Relaxed structures from a DFT study of interstitial H near the interface of amorphous Al2O3 on β-Ga2O3(-201)

They can include metastable forms and reference structures, such as a clean host or a free molecule. Learned potentials proposed many of the starting structures, and made any amorphous part.

A periodic cell (Al48Ga60HO162, net moment 1 μB), relaxed in HSE06:
271
Lattice="10.5862 0 0 0.3246 10.5813 0 0 0 25.3893" pbc="T T T"
Al 0.458 9.939 0.026
Ga 5.973 8.701 0.127
Ga 3.717 6.634 0.19
Ga 7.835 0.155 0.426
Ga 9.874 2.256 0.358
Ga 1.671 4.247 0.433
O 5.459 6.987 0.831
O 3.347 4.853 0.856
O 7.612 9.088 1.032
O 0.985 2.674 1.076
O 0.382 5.519 1.077
O 4.764 9.966 1.105
O 9.596 0.471 1.175
O 3.882 1.914 1.243
O 6.203 4.023 1.162
O 8.386 6.142 1.175
O 6.651 1.443 1.261
O 2.632 7.674 1.271
O 10.493 8.496 1.313
O 1.848 10.425 1.315
O 8.814 3.391 1.417
Ga 6.461 5.897 2.035
Ga 4.333 3.765 2.096
Ga 3.219 9.266 2.149
Ga 2.076 1.605 2.232
Ga 1.053 7.187 2.234
Ga 8.694 8.032 2.19
Ga 5.063 0.799 2.421
Ga 7.268 2.908 2.481
Ga 9.384 4.954 2.48
Ga 10.85 10.108 2.626
O 4.939 5.316 3.127
O 2.76 3.208 3.172
O 7.127 7.374 3.165
O 3.315 0.388 3.298
O 5.505 2.53 3.338
O 9.897 6.722 3.263
O 7.668 4.644 3.363
O 2.074 6.033 3.433
O 4.288 8.193 3.423
O 1.491 8.83 3.406
O 9.259 9.461 3.447
O 0.621 1.082 3.478
O 6.457 10.262 3.509
O 8.325 1.771 3.6
O 10.523 3.931 3.572
Ga 3.784 6.501 3.956
Ga 5.986 8.544 4.016
Ga 1.659 4.361 4.072
Ga 7.794 0.108 4.156
Ga 10.008 2.268 4.15
Ga 9.762 6.881 5.135
Ga 3.199 0.52 5.156
Ga 5.383 2.647 5.199
Ga 7.566 4.768 5.214
Ga 1.389 8.951 5.248
O 4.899 0.958 5.715
O 7.08 3.082 5.75
O 9.271 5.206 5.726
O 0.857 7.278 5.741
O 3.072 9.432 5.749
O 1.502 4.485 5.938
O 3.675 6.603 5.866
O 5.87 8.707 5.9
O 7.693 0.256 5.997
O 2.071 1.709 5.977
O 9.878 2.387 5.999
O 4.234 3.836 5.957
O 6.42 5.957 5.962
O 8.62 8.051 5.961
O 10.804 10.16 5.993
Ga 4.857 5.383 6.949
Ga 4.103 8.352 6.942
Ga 0.509 1.133 6.989
Ga 8.11 2.028 7.016
Ga 2.684 3.251 6.979
Ga 10.294 4.143 6.989
Ga 1.905 6.233 6.959
Ga 7.059 7.49 6.963
Ga 9.239 9.588 6.989
Ga 6.259 10.483 6.975
O 9.318 0.78 8.007
O 6.545 1.45 7.999
O 0.92 2.904 7.998
O 8.73 3.578 8.007
O 3.108 5.027 7.992
O 0.349 5.665 7.999
O 5.279 7.128 7.98
O 2.527 7.785 7.951
O 7.461 9.232 7.994
O 4.715 9.897 7.973
O 1.546 0.064 8.224
O 3.727 2.191 8.216
O 5.896 4.321 8.219
O 8.089 6.425 8.223
O 10.275 8.524 8.226
Ga 3.243 0.507 8.764
Ga 5.407 2.647 8.792
Ga 7.579 4.763 8.806
Ga 9.782 6.85 8.795
Ga 1.386 8.962 8.774
Ga 5.177 7.25 9.847
Ga 9.201 0.907 9.864
Ga 0.795 3.041 9.858
Ga 2.986 5.149 9.862
Ga 7.353 9.36 9.857
O 0.311 1.355 10.406
O 2.495 3.467 10.404
O 4.677 5.584 10.433
O 6.866 7.682 10.423
O 9.043 9.806 10.415
O 3.128 0.632 10.626
O 8.045 2.105 10.641
O 10.223 4.232 10.639
O 4.014 8.432 10.627
O 1.263 9.085 10.635
O 6.194 10.565 10.62
O 5.301 2.767 10.656
O 7.479 4.888 10.674
O 1.835 6.332 10.674
O 9.675 6.986 10.662
Ga 1.356 0.277 11.628
Ga 6.484 1.524 11.648
Ga 4.645 9.981 11.626
Ga 3.535 2.409 11.664
Ga 8.669 3.653 11.658
Ga 5.701 4.528 11.711
Ga 0.261 5.762 11.687
Ga 7.893 6.63 11.712
Ga 2.459 7.87 11.665
Ga 10.087 8.734 11.666
O 1.983 1.811 12.631
O 10.703 10.291 12.621
O 4.731 1.173 12.717
O 6.929 3.298 12.739
O 4.125 3.961 12.659
O 6.322 6.07 12.699
O 8.523 8.179 12.658
O 2.875 9.61 12.668
O 7.519 0.448 12.844
O 9.712 2.581 12.839
O 9.119 5.417 12.775
O 0.682 7.538 12.787
O 5.681 8.914 12.84
O 1.297 4.679 12.86
O 3.463 6.845 12.957
Ga 9.217 0.902 13.35
Ga 0.821 3 13.391
Ga 7.365 9.354 13.416
Ga 2.965 5.15 13.457
Ga 5.161 7.272 13.464
Al 2.79 9.732 14.437
Al 4.666 1.209 14.521
Al 6.886 3.378 14.536
Al 9.14 5.493 14.597
Al 0.556 7.644 14.601
O 4.446 10.152 14.942
O 6.293 1.759 15.001
O 1.294 0.241 15.146
O 8.543 3.874 15.077
O 0.187 5.977 15.117
O 9.083 0.981 15.187
O 0.735 2.904 15.218
O 5.667 4.526 15.213
O 2.158 8.239 15.159
O 2.876 5.039 15.265
O 8.016 6.674 15.318
O 5.343 7.373 15.31
O 7.264 9.491 15.257
O 3.525 2.305 15.364
O 9.982 8.757 15.402
Al 6.436 6.068 15.916
Al 1.852 1.707 16.008
Al 7.306 0.673 16.113
Al 4.058 3.896 16.105
Al 9.643 2.729 16.21
Al 5.563 9.053 16.165
Al 10.495 10.356 16.174
Al 1.362 5.162 16.448
Al 8.455 8.298 16.428
Al 2.332 8.316 16.962
O 5.637 0.125 17.06
O 0.105 1.371 17.122
O 7.969 2.256 17.066
O 10.486 4.171 17.182
O 8.715 10.207 17.237
O 1.498 6.79 17.346
O 6.747 8.083 17.34
O 3.944 9.045 17.255
O 2.657 4.19 17.435
O 6.921 5.253 17.393
O 2.598 1.029 17.547
O 1.032 9.458 17.454
O 5.09 3.523 17.671
O 9.302 7.196 17.707
Al 4.086 0.134 17.912
Al 6.97 3.407 18.08
Al 1.07 0.426 18.285
Al 8.197 5.952 18.36
Al 3.811 4.122 18.73
Al 0.319 7.425 18.689
Al 7.782 0.542 18.816
Al 10.207 4.11 18.911
O 8.456 4.261 18.971
Al 6.621 8.275 19.112
O 6.614 1.923 19.168
O 10.69 5.749 19.554
O 2.095 7.907 19.627
O 4.357 0.441 19.663
O 4.169 5.566 19.671
O 7.471 6.808 19.723
O 4.915 8.341 19.712
O 7.536 9.637 19.705
O 9.124 0.69 19.896
O 0.445 2.877 19.857
O 10.293 8.588 19.921
O 1.149 0.179 19.954
O 3.474 2.942 20.002
Al 3.599 7.181 20.12
Al 5.201 2.06 20.276
Al 1.92 3.065 20.812
Al 1.22 9.107 20.845
Al 4.406 9.711 20.795
Al 10.509 1.276 20.904
Al 9.048 9.61 20.865
O 5.782 3.717 20.988
Al 5.024 5.309 21.338
Al 0.311 5.823 21.301
Al 7.978 6.502 21.396
O 1.655 4.659 21.657
O 9.227 5.239 21.836
O 4.077 6.86 21.805
O 2.906 9.428 21.764
O 8.635 8.036 21.923
O 10.588 10.243 21.918
O 5.397 1.468 21.972
O 1.555 1.829 21.954
O 0.888 7.322 21.999
O 6.397 6.245 22.075
O 5.535 9.315 22.081
O 9.482 2.212 22.244
O 8.136 10.541 22.331
Al 6.151 0.06 22.751
Al 5.611 3.119 22.763
O 4.278 4.418 22.786
Al 5.466 7.646 22.838
Al 8.882 3.738 22.907
Al 9.255 0.648 23.219
Al 2.608 4.767 23.167
O 7.182 3.695 23.495
Al 3.089 9.418 23.556
Al 1.724 1.722 23.677
Al 0.949 7.375 23.732
Al 8.61 8.308 23.669
O 6.905 7.973 23.991
O 3.042 0.538 24.101
O 2.049 3.407 24.146
H 4.683 5.54 24.201
O 2.119 6.111 24.215
O 9.838 7.052 24.242
O 4.26 8.19 24.189
O 1.513 8.953 24.256
O 0.229 1.029 24.36
O 5.263 2.418 24.408
O 9.736 4.163 24.412
O 9.408 9.733 24.405
O 6.187 10.504 24.503
O 8.258 1.676 24.686
Al 4.48 0.971 25.15
Al 6.811 2.873 25.157
Al 9.571 5.669 25.302

A periodic cell (Al48Ga60HO162, charge -1), relaxed in HSE06:
271
Lattice="10.5862 0 0 0.3246 10.5813 0 0 0 25.3893" pbc="T T T"
Al 0.453 9.938 0.009
Ga 5.951 8.706 0.113
Ga 3.866 6.493 0.25
Ga 1.64 4.302 0.348
Ga 7.82 0.159 0.408
Ga 9.877 2.261 0.365
O 3.269 4.819 1.003
O 5.508 7.055 0.972
O 7.612 9.094 1.035
O 0.988 2.705 1.063
O 0.335 5.523 1.119
O 4.772 9.986 1.103
O 9.597 0.468 1.166
O 3.882 1.914 1.249
O 6.211 4.023 1.161
O 8.376 6.151 1.193
O 2.686 7.616 1.24
O 6.647 1.443 1.265
O 10.508 8.491 1.303
O 1.855 10.415 1.298
O 8.838 3.387 1.451
Ga 4.315 3.743 2.134
Ga 6.5 5.902 2.079
Ga 3.234 9.236 2.105
Ga 2.078 1.613 2.209
Ga 1.082 7.165 2.195
Ga 8.697 8.034 2.186
Ga 5.063 0.793 2.414
Ga 7.272 2.911 2.464
Ga 9.415 4.958 2.477
Ga 10.864 10.098 2.605
O 4.958 5.301 3.163
O 7.172 7.376 3.234
O 3.316 0.376 3.289
O 5.511 2.528 3.341
O 2.774 3.153 3.251
O 9.909 6.729 3.268
O 7.678 4.649 3.366
O 4.286 8.199 3.442
O 1.507 8.818 3.386
O 9.276 9.463 3.448
O 0.623 1.075 3.464
O 2.074 6.035 3.46
O 6.457 10.266 3.519
O 8.319 1.778 3.61
O 10.528 3.934 3.6
Ga 3.792 6.499 3.948
Ga 5.992 8.545 4.012
Ga 7.803 0.106 4.144
Ga 10.012 2.262 4.136
Ga 1.671 4.351 4.07
Ga 3.198 0.524 5.132
Ga 9.765 6.887 5.122
Ga 5.386 2.649 5.193
Ga 7.572 4.773 5.209
Ga 1.398 8.948 5.223
O 4.894 0.964 5.721
O 9.271 5.217 5.74
O 7.079 3.09 5.759
O 0.854 7.289 5.754
O 3.069 9.442 5.758
O 1.508 4.487 5.946
O 3.68 6.606 5.873
O 5.872 8.712 5.907
O 7.698 0.255 5.993
O 2.078 1.704 5.986
O 9.884 2.384 5.995
O 4.244 3.835 5.971
O 6.427 5.955 5.976
O 8.629 8.051 5.973
O 10.815 10.155 5.991
Ga 4.106 8.354 6.935
Ga 0.515 1.13 6.98
Ga 8.117 2.027 7.004
Ga 2.688 3.251 6.975
Ga 10.302 4.145 6.98
Ga 4.861 5.386 6.95
Ga 1.911 6.235 6.953
Ga 7.064 7.494 6.961
Ga 9.247 9.589 6.981
Ga 6.261 10.483 6.966
O 9.322 0.78 8.005
O 6.552 1.449 7.998
O 0.923 2.905 7.999
O 8.739 3.575 8.008
O 3.113 5.03 7.996
O 0.357 5.664 8.006
O 5.283 7.132 7.984
O 2.535 7.784 7.959
O 7.465 9.236 7.995
O 4.721 9.896 7.979
O 1.545 0.07 8.233
O 3.728 2.196 8.225
O 5.899 4.325 8.23
O 8.091 6.43 8.232
O 10.276 8.531 8.235
Ga 3.246 0.508 8.759
Ga 5.413 2.647 8.788
Ga 7.587 4.763 8.801
Ga 9.788 6.852 8.789
Ga 1.391 8.963 8.77
Ga 5.18 7.253 9.845
Ga 9.204 0.909 9.858
Ga 0.797 3.044 9.853
Ga 2.989 5.153 9.86
Ga 7.356 9.364 9.853
O 0.311 1.36 10.409
O 2.495 3.472 10.409
O 4.678 5.59 10.439
O 6.868 7.689 10.426
O 9.044 9.811 10.418
O 3.132 0.633 10.626
O 8.049 2.106 10.642
O 10.227 4.234 10.641
O 4.018 8.434 10.632
O 1.267 9.087 10.634
O 6.197 10.567 10.622
O 5.305 2.768 10.656
O 7.484 4.89 10.673
O 1.84 6.335 10.679
O 9.68 6.989 10.661
Ga 1.36 0.28 11.625
Ga 6.488 1.526 11.648
Ga 4.649 9.983 11.628
Ga 3.539 2.411 11.661
Ga 8.673 3.655 11.658
Ga 5.706 4.529 11.709
Ga 0.264 5.765 11.687
Ga 7.897 6.633 11.708
Ga 2.463 7.874 11.667
Ga 10.091 8.736 11.664
O 1.986 1.814 12.629
O 10.707 10.293 12.619
O 4.734 1.174 12.716
O 6.934 3.301 12.74
O 4.129 3.963 12.658
O 6.327 6.072 12.697
O 8.528 8.181 12.658
O 2.877 9.612 12.67
O 7.523 0.449 12.843
O 9.716 2.582 12.837
O 9.124 5.423 12.772
O 0.686 7.543 12.79
O 5.687 8.914 12.84
O 1.3 4.681 12.859
O 3.468 6.849 12.959
Ga 9.221 0.903 13.35
Ga 0.824 3.002 13.391
Ga 7.37 9.354 13.42
Ga 2.97 5.152 13.456
Ga 5.168 7.273 13.467
Al 2.791 9.734 14.439
Al 4.668 1.209 14.522
Al 6.893 3.383 14.54
Al 9.143 5.502 14.595
Al 0.559 7.649 14.606
O 4.447 10.152 14.934
O 6.296 1.761 14.993
O 1.295 0.25 15.139
O 8.553 3.883 15.065
O 0.191 5.98 15.114
O 9.087 0.979 15.183
O 0.739 2.91 15.216
O 5.675 4.534 15.213
O 2.158 8.242 15.164
O 2.882 5.044 15.262
O 8.018 6.68 15.316
O 5.348 7.374 15.311
O 7.267 9.492 15.258
O 3.527 2.308 15.359
O 9.983 8.759 15.406
Al 6.444 6.073 15.928
Al 1.853 1.712 16.01
Al 7.305 0.684 16.118
Al 4.064 3.898 16.105
Al 9.645 2.741 16.211
Al 5.565 9.055 16.167
Al 10.499 10.361 16.175
Al 8.456 8.298 16.439
Al 1.367 5.163 16.451
O 5.629 0.13 17.042
O 7.97 2.279 17.034
Al 2.329 8.318 16.972
O 0.108 1.379 17.118
O 10.494 4.176 17.185
O 3.944 9.046 17.248
O 8.714 10.215 17.238
O 1.494 6.79 17.343
O 6.745 8.084 17.344
O 2.664 4.187 17.426
O 6.935 5.254 17.398
O 1.036 9.473 17.446
O 2.599 1.03 17.542
O 5.098 3.523 17.661
O 9.303 7.193 17.709
Al 4.085 0.132 17.91
Al 6.978 3.401 18.087
Al 1.071 0.435 18.291
Al 8.211 5.94 18.378
Al 3.816 4.112 18.728
Al 0.32 7.413 18.707
Al 7.79 0.515 18.83
Al 10.222 4.101 18.92
O 8.469 4.243 18.967
O 6.622 1.891 19.135
Al 6.612 8.256 19.126
O 10.675 5.747 19.563
O 2.085 7.893 19.621
O 4.367 0.422 19.652
O 4.159 5.561 19.659
O 7.471 6.795 19.729
O 4.9 8.315 19.708
O 7.541 9.617 19.702
O 0.471 2.867 19.848
O 9.135 0.687 19.895
O 10.289 8.59 19.917
O 1.153 0.162 19.953
O 3.48 2.917 19.975
Al 3.582 7.164 20.141
Al 5.216 2.054 20.258
Al 1.945 3.075 20.829
Al 4.418 9.697 20.797
Al 10.527 1.274 20.908
O 5.84 3.704 20.918
Al 1.216 9.093 20.858
Al 9.051 9.601 20.877
Al 5.007 5.266 21.323
Al 0.306 5.819 21.32
Al 7.949 6.497 21.418
O 1.644 4.663 21.645
O 9.213 5.243 21.846
O 4.031 6.824 21.827
O 2.914 9.423 21.76
O 5.401 1.451 21.95
O 1.548 1.819 21.944
O 8.617 8.037 21.923
O 10.59 10.241 21.919
O 0.868 7.346 21.99
O 5.582 9.286 22.037
O 6.359 6.233 22.07
O 9.483 2.217 22.24
O 8.142 10.547 22.321
O 4.192 4.264 22.596
Al 6.152 0.044 22.737
Al 5.582 3.105 22.731
Al 8.866 3.737 22.911
Al 5.421 7.627 22.873
Al 9.256 0.656 23.217
Al 2.635 4.785 23.168
O 7.158 3.689 23.468
Al 3.076 9.436 23.563
Al 1.729 1.729 23.67
Al 0.892 7.357 23.733
Al 8.579 8.318 23.671
O 6.893 7.952 24
O 3.035 0.553 24.1
O 2.098 3.383 24.134
O 1.799 5.939 24.218
O 9.777 7.072 24.248
O 4.329 8.366 24.182
O 1.497 8.933 24.245
O 0.23 1.028 24.35
H 4.347 5.89 24.266
O 5.245 2.426 24.395
O 9.7 4.165 24.429
O 9.394 9.744 24.398
O 6.223 10.531 24.498
O 8.259 1.698 24.692
Al 4.478 0.976 25.14
Al 6.788 2.887 25.135
Al 9.552 5.684 25.305
